Relaxed surfaces of Pd20Te7 (R-3)

Miller indices refer to the conventional cell with roughly a = 11.9 Å, c = 11.3 Å. A slab's termination, or an adsorbate's site, needn't be the most stable one. Unless it was free, the lattice is the bulk crystal's, which may come from another functional.

A (40-41) slab (100 Pd and 35 Te atoms), relaxed in r2SCAN with the first 49 atoms held:
135
Lattice="11.9622 0 0 5.9811 15.3921 0 0 0 26.9802" pbc="T T F"
Pd 10.73 0.448 11.21
Pd 10.064 3.321 11.302
Te 10.978 13.87 11.282
Te 8.551 10.056 11.433
Pd 3.16 5.676 11.508
Pd 11.039 11.083 11.589
Te 5.981 6.534 11.888
Pd 0.923 1.985 12.188
Te 3.411 3.011 12.344
Pd 8.802 7.392 12.269
Pd 13.86 9.747 12.474
Te 6.966 14.59 12.495
Pd 13.195 12.62 12.567
Pd 7.833 4.637 12.689
Pd 5.981 2.383 12.844
Pd 16.612 13.051 12.833
Pd 8.71 1.545 12.998
Pd 7.379 12.041 13.026
Pd 11.343 8.587 13.132
Te 4.396 10.439 13.095
Te 13.547 7.058 13.206
Pd 6.6 8.91 13.169
Pd 3.252 0.56 13.303
Pd 10.565 5.456 13.274
Pd 13.294 4.446 13.468
Pd 11.962 15.114 13.457
Pd 10.111 12.86 13.612
Pd 4.749 4.877 13.734
Te 10.978 2.907 13.806
Pd 4.083 7.75 13.826
Pd 9.142 10.105 14.032
Te 14.532 14.486 13.957
Pd 11.039 0.12 14.113
Te 11.962 10.963 14.412
Pd 6.904 6.414 14.712
Pd 14.783 11.821 14.792
Te 9.393 7.44 14.868
Te 6.966 3.627 15.019
Pd 7.879 14.176 14.998
Pd 1.233 1.657 15.091
Pd 13.814 9.066 15.213
Pd 4.65 2.088 15.357
Pd 11.962 6.812 15.368
Pd 2.729 5.974 15.522
Pd 7.379 1.078 15.55
Te 10.377 14.868 15.619
Pd 5.362 13.016 15.656
Pd 9.233 4.989 15.827
Pd 4.584 9.885 15.798
Te 9.53 9.422 7.127
Te 7.031 5.6 7.452
Pd 7.109 8.301 7.56
Pd 1.718 3.67 7.728
Te 4.736 1.566 7.799
Pd 2.224 0.911 7.864
Pd 5.325 12.508 7.977
Te 15.121 14.146 8.035
Pd 4.523 4.188 8.067
Pd 11.89 8.573 8.083
Te 5.081 9.872 8.111
Te 7.729 13.6 8.182
Pd 7.04 3.072 8.315
Pd 9.412 7.069 8.278
Pd 6.827 0.033 8.426
Pd 11.972 5.882 8.401
Pd 7.658 10.883 8.513
Pd 9.642 4.206 8.595
Pd 14.852 11.422 8.612
Pd 17.605 15.323 8.567
Te 11.621 2.517 8.724
Pd 14.824 8.578 8.667
Pd 10.229 14.3 8.724
Te 2.608 5.945 8.797
Pd 10.598 11.13 8.792
Pd 5.158 6.744 9.013
Pd 9.21 1.314 9.073
Pd 12.708 12.891 9.663
Te 12.943 10.198 9.832
Pd 3.001 2.679 9.881
Pd 7.742 5.718 10.007
Pd 6.824 8.567 10.268
Pd 2.228 0.081 10.45
Pd 10.503 8.619 10.427
Pd 6.224 13.318 10.433
Pd 5.078 1.029 10.496
Pd 12.675 4.172 10.532
Pd 5.102 10.877 10.544
Pd 8.846 12.542 10.477
Pd 15.434 13.374 10.451
Te 10.457 5.968 10.574
Pd 13.092 7.48 10.606
Pd 5.441 4.173 10.687
Te 7.574 2.484 10.776
Pd 4.055 8.358 11.139
Pd 13.587 15.234 11.081
Pd 12.591 13.312 15.634
Te 7.568 11.514 15.78
Pd 9.949 2.012 15.931
Pd 7.327 8.896 15.886
Pd 11.875 4.144 15.958
Pd 10.776 9.289 16.161
Te 2.553 3.503 16.387
Te 4.959 7.352 16.4
Pd 10.181 12.064 16.374
Pd 15.163 14.641 16.431
Pd 5.108 4.514 16.588
Pd 2.94 0.86 17.349
Te 6.368 15.286 17.342
Pd 12.873 10.632 17.444
Pd 7.09 6.239 17.542
Te 15.396 11.561 17.548
Pd 7.958 3.136 17.603
Te 12.836 7.879 17.68
Pd 8.131 13.401 17.745
Pd 10.469 6.522 17.905
Pd 6.047 11.398 17.921
Pd 5.482 1.868 18.048
Pd 13.303 5.354 18.016
Pd 15.218 8.871 17.956
Pd 8.657 10.341 17.972
Pd 12.705 2.435 18.142
Pd 10.953 14.418 18.107
Te 10.485 3.872 18.249
Te 7.624 0.409 18.336
Pd 13.451 13.21 18.274
Pd 6.098 8.748 18.374
Pd 10.162 1.126 18.452
Pd 4.007 6.172 18.519
Pd 16.598 13.727 18.498
Pd 3.313 3.434 18.795
Pd 10.869 9.121 18.91
Te 10.992 11.843 18.894
Te 5.895 4.288 19.226
Te 8.491 7.929 19.207
Pd 8.544 5.167 19.471

A (40-41) slab (100 Pd and 35 Te atoms), relaxed in r2SCAN with the first 45 atoms held:
135
Lattice="11.9622 0 0 5.9811 15.3921 0 0 0 26.6001" pbc="T T F"
Pd 1.332 2.342 11.243
Pd 11.962 13.009 11.232
Pd 10.111 10.756 11.387
Pd 4.749 2.772 11.509
Te 10.978 0.802 11.581
Pd 4.083 5.645 11.602
Te 14.532 12.381 11.732
Pd 9.142 8 11.808
Pd 17.02 13.407 11.888
Te 11.962 8.858 12.188
Pd 6.904 4.309 12.487
Te 9.393 5.336 12.643
Pd 14.783 9.716 12.568
Te 6.966 1.522 12.795
Pd 7.879 12.071 12.774
Pd 7.214 14.944 12.867
Pd 13.814 6.961 12.988
Pd 11.962 4.707 13.143
Pd 10.631 15.375 13.132
Pd 2.729 3.869 13.297
Pd 13.36 14.365 13.326
Pd 5.362 10.911 13.432
Te 10.377 12.763 13.395
Te 7.566 9.382 13.505
Pd 12.581 11.234 13.468
Pd 9.233 2.885 13.602
Pd 4.584 7.78 13.574
Pd 11.962 2.046 13.756
Pd 7.313 6.771 13.767
Pd 16.092 15.185 13.911
Pd 10.73 7.201 14.033
Te 4.996 5.231 14.105
Pd 10.064 10.074 14.126
Te 2.57 1.418 14.256
Pd 15.123 12.429 14.331
Pd 5.058 2.444 14.412
Te 5.981 13.287 14.712
Pd 12.885 8.738 15.011
Pd 8.802 14.145 15.092
Te 15.374 9.765 15.167
Pd 7.879 1.108 15.298
Te 12.947 5.952 15.318
Pd 7.214 3.981 15.39
Pd 7.833 11.39 15.512
Pd 10.631 4.412 15.656
Te 6.278 15.375 7.327
Te 15.45 11.701 7.364
Te 12.899 7.839 7.726
Pd 13.021 10.535 7.694
Pd 2.814 0.837 7.849
Te 10.343 3.84 7.927
Pd 7.418 5.886 8.097
Pd 8.129 13.525 8.212
Te 7.513 0.328 8.31
Pd 5.859 10.942 8.271
Pd 12.55 2.409 8.424
Pd 10.348 6.412 8.387
Pd 5.299 1.885 8.534
Pd 7.885 3.03 8.458
Pd 12.872 5.275 8.556
Pd 5.911 8.254 8.609
Pd 15.276 9.359 8.604
Pd 13.571 13.076 8.732
Pd 10.807 14.368 8.7
Pd 10.104 1.052 8.755
Pd 16.78 13.599 8.818
Pd 3.843 6.279 8.859
Pd 8.663 10.796 8.887
Te 11.081 11.798 8.933
Te 8.474 8.138 9.115
Pd 3.04 3.479 9.27
Te 5.639 4.421 9.295
Pd 11.049 9.003 9.253
Pd 6.828 15.237 10.011
Pd 13.786 7.67 10.215
Te 6.906 12.379 10.215
Te 3.462 0.852 10.293
Pd 8.718 4.998 10.26
Pd 13.168 10.486 10.433
Pd 11.064 3.687 10.456
Pd 14.807 14.749 10.6
Pd 6.216 0.311 10.664
Pd 4.483 10.963 10.652
Te 4.437 8.281 10.808
Pd 8.707 2.224 10.941
Pd 6.624 6.68 10.893
Pd 7.026 9.747 10.932
Te 13.56 4.935 11.023
Pd 11.34 6.543 10.981
Pd 9.193 13.761 11.059
Pd 8.722 8.298 15.789
Pd 6.011 9.164 15.76
Pd 0.617 0.232 15.932
Te 10.367 1.797 15.86
Pd 13.182 3.406 15.944
Pd 5.319 0.175 16.042
Pd 10.844 12.309 15.965
Te 13.487 13.863 16.067
Pd 3.867 4.326 16.17
Pd 5.847 6.47 16.169
Pd 3.186 7.29 16.153
Pd 13.435 11.21 16.206
Pd 4.767 11.636 16.459
Te 8.541 5.853 16.628
Pd 3.09 1.649 16.748
Pd 16.134 14.408 16.666
Te 11.058 9.626 16.786
Pd 11.189 6.862 17.016
Pd 8.838 3.149 17.592
Te 6.277 2.164 17.75
Pd 6.861 13.025 17.694
Pd 13.356 8.66 17.839
Te 9.388 13.935 17.767
Pd 13.839 5.513 17.852
Pd 9.248 11.299 18.021
Pd 8.131 0.357 18.052
Te 6.865 10.211 18.079
Pd 4.307 8.965 18.169
Pd 11.977 13.861 18.23
Pd 11.327 4.261 18.272
Pd 6.591 4.74 18.279
Pd 14.606 12.752 18.289
Pd 10.92 1.395 18.37
Pd 6.929 7.613 18.362
Te 4.405 6.305 18.464
Pd 9.456 8.542 18.495
Pd 1.465 0.216 18.59
Pd 12.085 11.197 18.594
Te 1.488 2.836 18.69
Pd 4.017 3.544 18.729
Pd 4.424 0.731 18.884
Pd 9.202 5.821 18.992
Pd 4.878 11.52 19.193
Te 16.969 14.229 19.186
Te 14.42 10.4 19.539

A (14-50) slab (100 Pd and 35 Te atoms), relaxed in r2SCAN with the first 33 atoms held:
135
Lattice="11.2498 0 0 -3.7499 18.2726 0 0 0 24.5808" pbc="T T F"
Pd -1.361 14.295 10.583
Pd 5.779 4.276 10.659
Pd 1.721 6.162 10.657
Pd 8.861 7.893 11.737
Pd 5.779 16.027 11.663
Pd 1.721 17.912 11.661
Pd 6.139 12.604 11.96
Pd 2.389 0.51 12.068
Te 0.215 7.81 12.145
Pd -0.751 10.326 12.05
Pd 0.751 13.202 12.07
Te 11.035 0.115 12.199
Te 3.535 12.915 12.236
Pd 4.501 2.345 12.271
Pd 1.721 3.336 12.292
Pd -0.51 5.221 12.29
Te 3.75 5.221 12.29
Pd 8.01 5.221 12.29
Pd 5.779 7.106 12.288
Pd 2.999 8.097 12.31
Te 0.215 15.799 12.344
Te 7.285 2.632 12.436
Te 7.715 10.326 12.382
Pd 8.25 0.116 12.53
Pd 5.111 9.931 12.513
Pd 2.999 15.512 12.511
Pd -2.389 16.11 12.621
Pd 9.889 2.548 12.843
Pd 2.029 10.802 12.92
Pd -2.029 12.687 12.918
Pd 5.779 4.28 13.924
Pd 1.721 6.165 13.922
Pd 5.111 14.419 13.998
Te -0.312 7.491 7.001
Te 0.123 16.169 7.126
Pd 2.117 2.814 7.619
Te 3.6 5.2 7.556
Te 7.443 10.34 7.636
Te 3.92 12.993 7.634
Te 7.19 18.207 7.667
Pd 8.16 0.417 7.773
Te 7.714 3.037 7.752
Pd 8.303 7.754 7.805
Pd 2.886 15.414 7.779
Pd 0.927 5.334 7.949
Pd 6.299 5.472 7.856
Pd 5.531 8.457 7.911
Pd 0.36 9.861 7.942
Pd 3.088 10.449 7.93
Pd -2.051 12.363 7.885
Pd 6.612 13.474 7.893
Pd -1.419 18.267 7.864
Pd 10.392 2.483 8.03
Pd -2.245 15.252 8.088
Pd 5.082 2.943 8.189
Pd 0.389 13.858 8.245
Pd 9.31 5.219 8.286
Pd 2.267 7.769 8.326
Pd 1.65 17.939 8.357
Pd 5.708 16.14 8.462
Pd 5.562 11.302 9.255
Pd -1.959 9.713 9.416
Pd -0.579 7.362 9.59
Pd 4.399 6.573 9.74
Te 3.787 1.257 9.812
Te -0.216 11.783 9.779
Pd 2.35 12.373 9.786
Pd 1.075 1.633 9.911
Pd 3.099 3.886 9.916
Te 3.665 17.036 9.898
Pd 6.717 1.554 10.023
Te 0.07 4.043 10.017
Te 7.469 6.413 9.967
Te 3.974 9.191 10
Pd 4.554 14.068 10.006
Pd -0.443 16.858 10.016
Pd -3.198 17.081 9.987
Pd 9.558 0.612 10.109
Te 7.312 14.472 10.145
Pd 1.746 15.132 10.196
Pd 8.799 3.349 10.302
Pd 6.719 8.979 10.329
Pd 8.206 11.973 10.365
Pd 1.424 9.605 10.461
Pd 6.076 0.836 14.12
Pd 6.794 16.741 14.216
Pd 0.781 1.463 14.252
Pd -1.299 7.092 14.279
Pd 2.003 13.582 14.385
Te 7.688 14.242 14.436
Pd 9.191 9.829 14.472
Te 3.526 1.251 14.581
Te 0.031 4.029 14.613
Te 7.43 6.398 14.564
Pd 0.782 8.888 14.557
Pd 6.948 11.633 14.594
Pd 4.193 11.856 14.565
Pd -0.804 14.646 14.575
Pd 4.401 6.556 14.665
Pd 6.425 8.808 14.669
Te 0.085 11.678 14.682
Pd 3.101 3.869 14.841
Te 3.713 9.184 14.769
Pd 1.4 16.341 14.795
Te 3.966 16.931 14.802
Pd 8.079 3.08 14.991
Pd 9.459 0.729 15.165
Pd -1.812 17.412 15.326
Pd -1.958 12.574 16.119
Pd 2.099 10.775 16.224
Pd 5.233 2.673 16.255
Pd 9.44 5.222 16.295
Pd 3.361 14.856 16.336
Pd 2.418 7.498 16.392
Pd 5.995 13.462 16.493
Pd 7.14 0.581 16.639
Pd 6.573 5.108 16.632
Pd 8.358 7.958 16.551
Pd 1.969 1.985 16.67
Pd 1.201 4.97 16.725
Pd 5.168 10.448 16.717
Pd -2.862 15.24 16.688
Pd 5.801 16.351 16.695
Pd 0.662 18.265 16.651
Pd 10.447 2.688 16.776
Te -0.214 7.405 16.829
Pd -0.66 10.024 16.808
Pd 0.864 13.3 16.802
Te 0.057 0.102 16.945
Te 7.81 10.507 16.913
Te -0.17 15.721 16.947
Te 3.899 5.241 17.025
Pd 5.382 7.627 16.962
Te 3.627 12.545 17.455
Te 7.812 2.951 17.58

A (11-20) slab (60 Pd and 21 Te atoms), relaxed in r2SCAN:
81
Lattice="7.8588 0 0 -2.4908 9.8865 0 0 0 31.8836" pbc="T T F"
Te 0.638 2.96 7.426
Te 4.826 5.728 7.638
Te 1.044 7.979 7.603
Pd 2.14 5.497 7.694
Pd 6.604 1.112 8.15
Pd -0.579 5.124 8.358
Pd -1.439 7.833 8.386
Pd 3.565 7.928 8.575
Pd 1.587 0.752 8.701
Pd 4.976 3.331 8.775
Pd 4.254 0.118 9.104
Pd 2.264 3.368 9.489
Pd 1.077 6.731 9.947
Pd -0.379 2.886 9.96
Pd 3.695 5.566 10.052
Te 5.041 9.53 10.051
Pd 6.18 6.623 10.799
Te 3.907 1.915 10.907
Pd -0.16 8.995 10.871
Pd 2.725 8.577 11.368
Pd 5.412 3.928 11.526
Te 0.232 4.768 11.559
Pd 1.438 1.534 11.819
Pd 6.443 1.31 11.927
Pd 2.715 4.1 12.403
Te 3.981 6.492 12.456
Pd 5.45 8.807 12.749
Pd 4.016 0.56 13.272
Te 0.149 8.181 13.325
Pd 6.353 5.783 13.419
Pd 0.35 3.284 13.787
Pd 5.385 3.169 14.176
Te 6.647 0.751 14.435
Pd 3.189 8.218 14.461
Pd 1.455 0.626 14.59
Pd 0.957 6.013 14.755
Pd 3.735 5.484 14.916
Te 2.759 2.923 14.98
Pd 5.828 7.574 15.485
Pd 0.775 8.713 15.823
Te -1.245 4.943 15.942
Pd 4.593 1.173 16.061
Pd -0.46 2.312 16.398
Te 2.609 6.963 16.903
Pd 1.633 4.402 16.968
Pd 4.411 3.873 17.128
Pd 3.913 9.261 17.293
Pd 2.179 1.669 17.422
Te -1.279 9.136 17.448
Pd -0.017 6.718 17.707
Pd 5.018 6.603 18.097
Pd -0.985 4.104 18.465
Te 5.219 1.706 18.558
Pd 1.352 9.326 18.612
Pd -0.082 1.08 19.135
Te 1.387 3.394 19.428
Pd 2.653 5.787 19.481
Pd -1.075 8.577 19.957
Pd 3.93 8.352 20.065
Te 5.136 5.118 20.325
Pd -0.044 5.959 20.357
Pd 2.643 1.309 20.516
Pd 5.528 0.892 21.013
Te 1.461 7.971 20.976
Pd -0.812 3.264 21.085
Te 0.327 0.357 21.833
Pd 1.673 4.32 21.831
Pd 4.291 3.155 21.937
Pd 5.747 7.001 21.923
Pd 3.104 6.519 22.394
Pd 1.114 9.768 22.78
Pd 0.392 6.555 23.108
Pd 3.781 9.134 23.182
Pd 1.803 1.958 23.308
Pd 6.807 2.053 23.497
Pd 5.947 4.762 23.525
Pd -1.236 8.774 23.733
Te 0.542 4.159 24.246
Pd 3.228 4.39 24.189
Te 4.324 1.908 24.28
Te 4.73 6.926 24.458

A (10-11) slab (40 Pd and 14 Te atoms), relaxed in r2SCAN with the first 22 atoms held:
54
Lattice="7.8588 0 0 -1.2454 7.7595 0 0 0 28.7307" pbc="T T F"
Te -0.117 1.381 11.393
Pd 3.335 3.913 11.969
Pd -0.949 6.684 12.343
Pd 2.405 0.77 12.449
Pd 4.089 6.697 12.432
Te 1.573 5.807 12.715
Pd 0.835 3.135 13.117
Pd 5.965 4.144 13.22
Pd 6.477 1.304 13.774
Te 3.986 2.233 13.97
Pd 3.147 4.646 14.791
Pd 2.616 7.418 14.761
Pd 0.976 0.191 14.919
Pd 0.261 5.179 14.949
Te 5.368 6.298 14.855
Te 0.137 2.604 15.74
Pd 5.505 3.533 15.936
Pd 6.017 0.693 16.49
Pd 3.287 1.703 16.593
Te 1.304 6.789 16.995
Pd 1.717 4.067 17.261
Pd 3.827 5.913 17.367
Pd 5.043 0.88 7.328
Te 6.402 7.602 7.275
Pd 2.121 1.526 7.509
Pd 4.32 5.886 7.517
Pd 1.541 6.607 7.513
Te 1.379 4.026 8.03
Pd 6.837 5.098 8.314
Pd 7.248 2.168 8.698
Pd 4.518 3.181 8.843
Te 3.735 0.508 9.435
Pd -0.033 7.422 9.713
Pd 2.823 5.464 9.763
Pd 5.04 7.345 9.819
Pd 2.004 2.48 10.157
Te 5.452 4.827 10.63
Pd 0.297 4.62 10.723
Pd 5.009 1.697 11.413
Pd 6.666 5.92 17.26
Pd 0.819 0.982 17.784
Te 4.186 3.484 18.346
Pd 7.046 3.272 18.365
Pd 3.75 0.234 18.948
Te 5.328 7.607 19.035
Pd 2.144 2.523 19.679
Pd 2.453 5.289 19.787
Pd 5.584 5.13 19.886
Pd 0.028 6.86 20.007
Pd 4.996 2.267 20.463
Te 0.161 4.188 20.641
Pd -0.191 1.506 20.653
Pd 3.938 7.22 21.15
Te 2.83 0.706 21.447

A (12-32) slab (80 Pd and 28 Te atoms), relaxed in r2SCAN with the first 42 atoms held:
108
Lattice="10.1954 0 0 1.9199 14.1834 0 0 0 27.152" pbc="T T F"
Pd 8.27 9.822 11.129
Pd 4.847 2.112 11.254
Pd 5.724 8.567 11.37
Te 7.36 3.317 11.545
Pd 2.952 8.969 11.5
Pd 4.618 13.627 11.691
Pd 10.099 12.002 11.862
Te 0 0 11.969
Pd 2.016 2.182 12.077
Pd 7.497 0.557 12.247
Pd 9.164 5.214 12.438
Te 4.755 10.867 12.393
Pd 6.391 5.616 12.568
Pd 1.964 6.595 12.749
Pd 7.268 12.071 12.684
Pd 3.845 4.361 12.809
Te 7.993 7.735 12.792
Pd 10.803 9.595 13.118
Pd 9.262 2.43 13.405
Pd 2.446 11.842 13.351
Te 3.99 0.861 13.567
Te 1.107 4.183 13.585
Pd 6.031 2.615 13.747
Pd 4.572 7.386 13.801
Pd 6.41 9.633 14.034
Pd 1.252 0.683 14.343
Te 9.22 11.493 14.36
Pd 5.054 12.633 14.403
Pd 9.945 7.157 14.468
Pd 10.822 13.612 14.584
Pd 8.049 14.014 14.714
Te 2.263 8.361 14.759
Pd 7.796 4.488 14.905
Pd 3.081 2.863 15.075
Te 5.098 5.044 15.183
Pd 7.114 7.226 15.29
Pd 2.399 5.601 15.461
Te 7.933 1.728 15.607
Pd 4.066 10.258 15.652
Pd 11.489 10.66 15.782
Pd 10.446 2.932 15.898
Pd 8.943 9.406 16.023
Te 5.636 4.945 7.311
Pd 7.585 6.718 7.6
Pd 6.522 11.726 7.693
Te 9.015 1.463 7.753
Pd 8.303 13.907 7.844
Te 3.96 12.378 8.062
Pd 5.037 2.5 8.238
Pd 11.712 11.26 8.213
Pd 7.961 3.958 8.283
Pd 0.556 3.423 8.405
Te 6.88 9.228 8.562
Pd 3.243 4.892 8.689
Pd 9.435 8.572 8.693
Te 9.94 5.923 8.753
Pd 5.156 7.168 8.865
Pd 1.09 0.528 8.961
Pd 4.238 9.867 9.002
Pd 8.997 11.39 8.952
Pd 5.787 14.175 9.181
Pd 1.993 7.315 9.388
Te 2.782 2.448 9.508
Pd 7.16 1.63 9.599
Pd 10.782 13.553 9.564
Pd 5.736 4.648 9.996
Pd 7.776 6.545 10.308
Te 11.026 9.938 10.294
Pd 6.069 11.52 10.295
Te 8.047 13.391 10.369
Pd 2.86 11.891 10.529
Pd 9.731 2.246 10.662
Pd 1.237 4.727 10.761
Te 3.955 6.459 11.038
Pd 10.161 7.577 11.272
Pd 7.052 11.651 15.88
Te 3.062 12.769 16.114
Pd 3.86 0.318 16.391
Pd 5.562 2.799 16.49
Pd 4.158 7.336 16.623
Te 9.166 5.837 16.783
Pd 9.437 12.683 16.844
Pd 11.144 7.708 16.857
Te 6.187 9.29 16.858
Pd 9.557 0.396 17.156
Te 2.315 2.596 17.644
Pd 8.133 3.414 17.553
Pd 6.431 5.674 17.588
Pd 5.024 11.913 17.764
Pd 1.231 5.053 17.971
Pd 2.78 9.361 18.15
Pd 4.008 4.516 18.191
Pd 8.216 7.837 18.2
Pd 1.862 12.06 18.287
Te 7.273 13.305 18.399
Pd 1.855 0.152 18.463
Pd 7.778 10.656 18.459
Te 10.333 10 18.59
Pd 4.542 1.621 18.747
Pd 7.332 1.087 18.869
Pd 10.256 2.544 18.914
Pd 5.501 7.968 18.939
Te 3.057 6.85 19.09
Pd 8.91 5.321 19.308
Te 6.279 3.582 19.399
Pd 10.691 7.502 19.459
Pd 9.628 12.509 19.552
Te 9.657 0.099 19.841

A (10-11) slab (40 Pd and 14 Te atoms), relaxed in r2SCAN:
54
Lattice="7.8588 0 0 -1.2454 7.7595 0 0 0 28.8238" pbc="T T F"
Te 1.063 2.66 7.126
Pd 6.256 3.002 7.379
Pd 4.552 5.295 7.941
Te 2.796 7.246 8.18
Pd 6.576 0.316 8.259
Pd 3.581 2.278 8.255
Pd 1.542 0.395 8.356
Pd 1.907 4.587 8.659
Pd -0.697 5.576 9.029
Pd -0.047 2.693 9.606
Te 5.292 3.615 9.731
Pd 5.054 1.003 10.489
Pd 1.685 6.638 10.527
Te 6.605 7.689 10.547
Pd 4.529 6.052 10.728
Pd 2.298 1.646 10.763
Te 1.471 4.079 11.418
Pd 6.822 4.779 11.74
Pd 7.177 1.984 12.227
Pd 4.446 3.182 12.269
Te 3.794 0.461 12.745
Pd 0.045 7.258 12.838
Pd 2.884 5.546 13.056
Pd 5.06 7.302 13.289
Pd 1.995 2.38 13.483
Te 5.489 4.849 14.046
Pd 0.379 4.592 14.114
Pd 4.989 1.706 14.71
Te -0.121 1.45 14.778
Pd 3.373 3.918 15.341
Pd -0.937 6.756 15.535
Pd 2.484 0.752 15.768
Pd 4.077 6.8 15.986
Te 1.574 5.837 16.078
Pd 0.922 3.116 16.555
Pd 6.05 4.314 16.597
Pd 6.405 1.519 17.084
Te 3.897 2.219 17.406
Pd 0.839 0.246 18.096
Pd 3.07 4.653 18.061
Pd 0.314 5.296 18.335
Te 5.376 6.369 18.277
Pd 2.438 7.419 18.297
Te 0.076 2.683 19.093
Pd 5.415 3.605 19.218
Pd 6.065 0.722 19.795
Pd 3.461 1.711 20.165
Pd 3.826 5.903 20.468
Pd 1.787 4.02 20.568
Pd 6.651 5.983 20.565
Te 1.327 6.812 20.644
Pd 0.816 1.004 20.883
Pd 6.971 3.296 21.445
Te 4.305 3.638 21.697

A (4-1-32) slab (100 Pd and 35 Te atoms), relaxed in r2SCAN with the first 49 atoms held:
135
Lattice="7.8588 0 0 2.8772 23.1098 0 0 0 26.3395" pbc="T T F"
Pd 1.507 0.108 11.069
Pd 1.717 7.146 11.059
Te 8.109 20.114 11.116
Pd 7.269 22.662 11.095
Pd 3.287 4.693 11.208
Pd 8.703 13.715 11.232
Pd 2.741 19.172 11.237
Te 6.941 15.749 11.312
Pd 6.017 3.706 11.444
Te 5.251 11.134 11.523
Pd 2.499 11.394 11.461
Pd 6.992 6.657 12.319
Te 4.239 6.917 12.257
Pd 3.474 14.345 12.337
Te 2.549 2.302 12.469
Pd 0.787 4.337 12.549
Pd 9.627 21.989 12.544
Pd 6.203 13.358 12.572
Pd 7.773 10.905 12.722
Pd 7.984 17.943 12.712
Pd 5.099 18.499 12.686
Te 4.259 21.047 12.665
Pd 7.893 1.556 13.03
Pd 5.072 1.598 13.11
Pd 5.664 9.128 13.229
Te 2.877 16.918 13.17
Pd 2.843 9.17 13.309
Pd 5.629 15.892 13.628
Pd 5.84 22.931 13.618
Te 9.354 12.788 13.675
Pd 8.515 15.337 13.654
Pd 2.09 6.389 13.791
Pd 3.986 11.847 13.796
Pd 7.41 20.478 13.767
Te 8.187 8.423 13.87
Pd 3.744 4.069 14.02
Pd 10.139 19.491 14.003
Te 6.497 3.809 14.082
Te 8.362 22.701 14.816
Pd 4.719 7.02 14.896
Pd 3.256 22.441 14.878
Te 6.672 18.087 15.028
Pd 7.449 6.033 15.131
Pd 3.014 14.664 15.103
Pd 4.91 20.121 15.108
Pd 6.344 11.173 15.244
Te 5.505 13.722 15.223
Pd 1.16 3.58 15.28
Pd 1.37 10.618 15.27
Te 9.521 21.988 7.048
Te 7.921 16.952 7.212
Pd 6.175 5.97 7.528
Pd 4.288 13.71 7.533
Te 6.726 12.607 7.582
Pd 6.252 18.979 7.72
Pd 2.625 9.404 7.827
Pd 7.498 10.022 7.805
Pd 4.009 20.969 7.794
Pd 2.521 2.288 7.885
Pd 1.233 4.737 7.948
Te 5.267 8.45 7.988
Pd 2.559 16.294 8.163
Pd 5.559 16.254 8.193
Pd 0.244 0.732 8.302
Pd 5.254 0.815 8.252
Te 4.051 4.32 8.347
Pd 8.312 7.427 8.513
Pd 6.517 3.359 8.644
Pd 3.188 6.78 8.594
Pd 8.141 14.612 8.559
Pd 7.552 21.134 8.559
Te 5.607 22.913 8.641
Pd 4.75 11.081 8.727
Pd 1.939 12.016 8.663
Te 3.934 18.473 8.778
Pd 9.048 18.689 8.866
Te 2.92 14.207 9.652
Pd 10.032 21.62 9.813
Te 1.264 9.631 9.937
Pd 5.647 13.984 9.86
Pd 7.341 11.727 10.039
Te 7.941 5.293 10.121
Pd 5.451 6.182 10.068
Pd 0.976 2.735 10.169
Pd 5.259 20.542 10.236
Pd 3.988 2.229 10.255
Pd 6.627 18.105 10.253
Pd 6.576 8.82 10.373
Pd 3.832 8.958 10.547
Te 6.627 1.131 10.579
Pd 4.353 16.548 10.733
Pd 9.423 16.512 10.804
Pd 4.19 17.323 15.535
Pd 9.26 17.288 15.607
Pd 6.904 1.768 15.792
Te 4.109 9.595 15.761
Pd 4.16 1.906 15.966
Pd 6.748 8.497 16.084
Pd 8.354 13.294 16.103
Pd 6.986 15.73 16.086
Te 2.795 5.433 16.219
Pd 1.902 7.99 16.171
Pd 5.285 4.544 16.271
Pd 6.272 22.109 16.301
Te 1.613 1.094 16.402
Pd 3.581 12.215 16.526
Pd 7.966 19.852 16.48
Te 2.834 19.629 16.687
Pd 4.565 15.147 17.474
Te 9.68 15.363 17.562
Pd 8.863 22.754 17.613
Pd 7.548 3.946 17.745
Pd 4.219 7.367 17.695
Te 8.006 10.923 17.698
Pd 3.816 21.82 17.677
Pd 2.424 3.299 17.827
Pd 6.061 12.701 17.781
Pd 5.472 19.224 17.781
Te 6.685 6.406 17.992
Pd 2.633 9.994 18.037
Pd 5.482 9.911 18.088
Pd 8.054 17.582 18.147
Pd 3.195 17.542 18.177
Te 5.469 2.276 18.351
Pd 1.644 5.989 18.391
Pd 3.238 0.704 18.534
Pd 0.252 1.322 18.512
Pd 8.215 8.438 18.455
Pd 1.745 12.867 18.545
Pd 7.361 14.857 18.619
Pd 4.561 4.756 18.812
Pd 9.325 20.126 18.807
Te 6.887 21.228 18.757
Te 5.692 16.883 19.128
Te 4.092 11.847 19.291
